Relaxed structures from a DFT study of the aqueous equilibrium [RuF(OH)(H2O)4]²⁺ + HF ⇌ [RuF2(H2O)4]²⁺ + H2O

They can include metastable forms and fragments. Learned potentials proposed many of the starting structures.

A dissolved species (2 F, 8 H, 4 O and 1 Ru atoms, charge +2, triplet), relaxed in B3LYP-D4 in a continuum of water:
15
pbc="F F F"
Ru 0 0 0
F -0.135 0.348 1.822
F 0.136 -0.347 -1.823
O 0.75 -1.832 0.434
O -0.752 1.832 -0.434
O 1.868 0.786 0.016
O -1.867 -0.787 -0.016
H -1.695 1.99 -0.232
H 2.004 1.607 -0.497
H -2.607 -0.182 0.189
H -2.003 -1.606 0.501
H 2.607 0.181 -0.193
H -0.246 2.605 -0.117
H 1.694 -1.991 0.239
H 0.245 -2.604 0.113

A dissolved species (2 F, 8 H, 4 O and 1 Ru atoms, charge +2, triplet), relaxed in B3LYP-D4 in a continuum of water:
15
pbc="F F F"
Ru -0.08 -0.021 -0.015
F 1.714 0.358 0.297
F -1.874 -0.4 -0.325
O -0.359 1.888 -0.635
O 0.197 -1.932 0.6
O -0.55 0.526 1.879
O 0.337 -0.565 -1.921
H -0.945 2.448 -0.089
H -0.619 2.014 -1.569
H 0.394 -2.073 1.546
H 0.82 -2.48 0.083
H -0.16 0.003 2.607
H -0.442 1.471 2.103
H 0.881 -1.366 -2.05
H 0.687 0.131 -2.512

A dissolved species (2 F, 10 H, 5 O and 1 Ru atoms, charge +2, singlet), relaxed in B3LYP-D4 in a continuum of water:
18
pbc="F F F"
Ru -0.011 0.246 -0.095
F 1.222 1.614 -0.535
F -1.897 -0.255 -0.118
O -0.914 1.236 -1.701
O -0.808 1.555 1.296
O -0.212 -1.631 0.825
O 1.575 -0.032 1.257
O 0.882 -0.848 -1.617
H -0.404 1.141 -2.529
H -1.804 0.869 -1.871
H -0.374 1.539 2.17
H -1.752 1.365 1.456
H 0.332 -2.336 0.419
H -1.147 -1.906 0.736
H 1.331 -0.558 2.043
H 1.908 0.826 1.584
H 0.335 -1.58 -1.959
H 1.736 -1.245 -1.361

A dissolved species (2 F, 8 H, 4 O and 1 Ru atoms, charge +2, singlet), relaxed in B3LYP-D4 in a continuum of water:
15
pbc="F F F"
Ru 0.101 0.152 -0.594
F -0.681 -0.346 -2.193
F 1.329 1.3 -1.362
O 0.842 0.598 1.188
O 1.47 -1.382 -0.837
O -1.225 1.737 -0.502
O -1.156 -1.041 0.365
H -0.97 2.427 0.139
H -1.955 -0.715 0.823
H 2.271 -1.28 -0.288
H 0.416 1.228 1.803
H -0.899 -1.921 0.702
H 1.118 -2.269 -0.632
H -2.14 1.484 -0.273
H 1.48 0.028 1.661

A dissolved species (2 F, 8 H, 4 O and 1 Ru atoms, charge +2, singlet), relaxed in B3LYP-D4 in a continuum of water:
15
pbc="F F F"
Ru 0.128 0.178 -0.443
F 1.011 0.986 1.58
F 1.079 1.71 -0.873
O 1.845 -0.947 -0.76
O -0.566 -1.109 0.85
O -0.479 -0.435 -2.001
O -1.579 1.336 -0.279
H 0.744 0.554 2.377
H 2.402 -1.069 0.03
H 1.674 -1.842 -1.11
H -0.013 -1.825 1.223
H -1.351 -0.942 1.41
H -1.362 -0.057 -2.226
H -2.129 1.166 0.508
H -1.405 2.296 -0.288

A dissolved species (2 F, 10 H, 5 O and 1 Ru atoms, charge +2, singlet), relaxed in B3LYP-D4 in a continuum of water:
18
pbc="F F F"
Ru 0.122 0.405 -0.283
F -0.214 1.249 -1.971
F 1.474 1.75 -0.325
O -1.748 -0.302 -1.026
O 1.093 0.33 1.598
O -0.379 -1.39 0.622
O -1.14 1.758 0.657
O 1.45 -0.773 -1.355
H -1.859 0.039 -1.935
H -1.795 -1.276 -1.073
H 1.793 -0.35 1.644
H 1.547 1.185 1.737
H -0.789 -1.299 1.504
H 0.361 -2.024 0.707
H -1.016 1.84 1.621
H -2.083 1.542 0.526
H 1.027 -1.51 -1.834
H 2.155 -1.174 -0.813

A dissolved species with 12 outer waters (2 F, 32 H, 16 O and 1 Ru atoms, charge +2, triplet), relaxed in B3LYP-D4 in a continuum of water:
51
pbc="F F F"
Ru -2.058 -0.412 -0.119
F -0.261 0.046 0.013
F -3.869 -0.875 -0.251
O -2.429 1.479 -0.778
O -1.566 -2.276 0.534
O -2.301 0.193 1.812
O -1.706 -0.999 -2.036
H -2.146 2.148 -0.089
H -1.896 1.646 -1.621
H -1.145 -2.212 1.448
H -0.904 -2.691 -0.1
H -1.701 -0.352 2.413
H -2.053 1.16 1.905
H -1.004 -1.724 -2.041
H -1.363 -0.218 -2.571
O -0.677 -2.74 5.243
H -0.037 -3.463 5.341
H -0.501 -2.156 5.998
O -0.869 1.35 -2.856
H -0.911 1.805 -3.735
H 0.053 1.439 -2.506
O -0.593 -1.496 2.831
H 0.302 -1.116 2.647
H -0.574 -1.936 3.718
O 0.722 -5.137 -2.655
H 1.196 -5.758 -2.079
H 1.299 -5.032 -3.428
O -1.49 2.674 1.395
H -0.495 2.616 1.328
H -1.707 3.517 1.82
O 1.742 -0.33 1.971
H 2.518 -0.297 2.551
H 1.537 0.613 1.745
O 1.578 1.439 -1.594
H 1.826 0.514 -1.357
H 2.352 1.806 -2.048
O -1.073 2.575 -5.274
H -0.395 2.295 -5.91
H -0.975 3.54 -5.223
O 1.147 2.241 1.101
H 1.305 2.065 0.146
H 1.779 2.952 1.364
O 2.903 4.215 1.897
H 2.49 5.092 1.931
H 3.231 4.067 2.798
O 2.181 -1.154 -0.676
H 3.098 -1.453 -0.77
H 2.067 -0.944 0.282
O 0.094 -2.79 -1.433
H 0.919 -2.291 -1.207
H 0.357 -3.637 -1.874

A dissolved species with 12 outer waters (2 F, 32 H, 16 O and 1 Ru atoms, charge +2, triplet), relaxed in B3LYP-D4 in a continuum of water:
51
pbc="F F F"
Ru -0.918 -0.081 -1.946
F -0.635 -0.085 -0.079
F -1.211 -0.083 -3.789
O -0.793 -2.105 -1.934
O -1.018 1.938 -1.889
O 1.085 0.04 -2.198
O -2.91 -0.219 -1.578
H -1.807 2.259 -1.361
H 1.457 0.887 -1.811
H -3.259 0.628 -1.154
H -3.111 -1.005 -0.997
H 1.539 -0.776 -1.798
H -0.156 2.342 -1.55
H 0.138 -2.398 -1.668
H -1.464 -2.494 -1.296
O 3.699 -3.847 -2.107
H 3.551 -4.795 -1.959
H 4.551 -3.664 -1.68
O 0.935 1.448 1.519
H 0.483 0.837 0.905
H 1.687 0.925 1.879
O 1.428 -2.36 1.464
H 0.483 -2.236 1.708
H 1.913 -1.62 1.888
O 2.932 4.53 -1.832
H 2.618 5.377 -1.477
H 3.86 4.478 -1.552
O -3.304 2.161 -0.607
H -3.333 2.175 0.396
H -4.028 2.726 -0.919
O -1.268 0.6 3.023
H -0.441 0.992 2.655
H -1.185 0.667 3.987
O 2.903 -0.21 2.547
H 3.011 -0.186 3.511
H 3.803 -0.142 2.191
O 1.692 -2.252 -1.191
H 2.417 -2.852 -1.498
H 1.651 -2.299 -0.192
O -1.309 -2.029 2.126
H -1.341 -1.1 2.465
H -1.552 -2.585 2.882
O -3.38 2.066 2.045
H -3.34 2.936 2.472
H -2.617 1.559 2.419
O 1.411 2.418 -1.08
H 1.985 3.193 -1.312
H 1.436 2.297 -0.105
O -2.701 -2.484 -0.167
H -3.315 -3.228 -0.073
H -2.271 -2.344 0.719
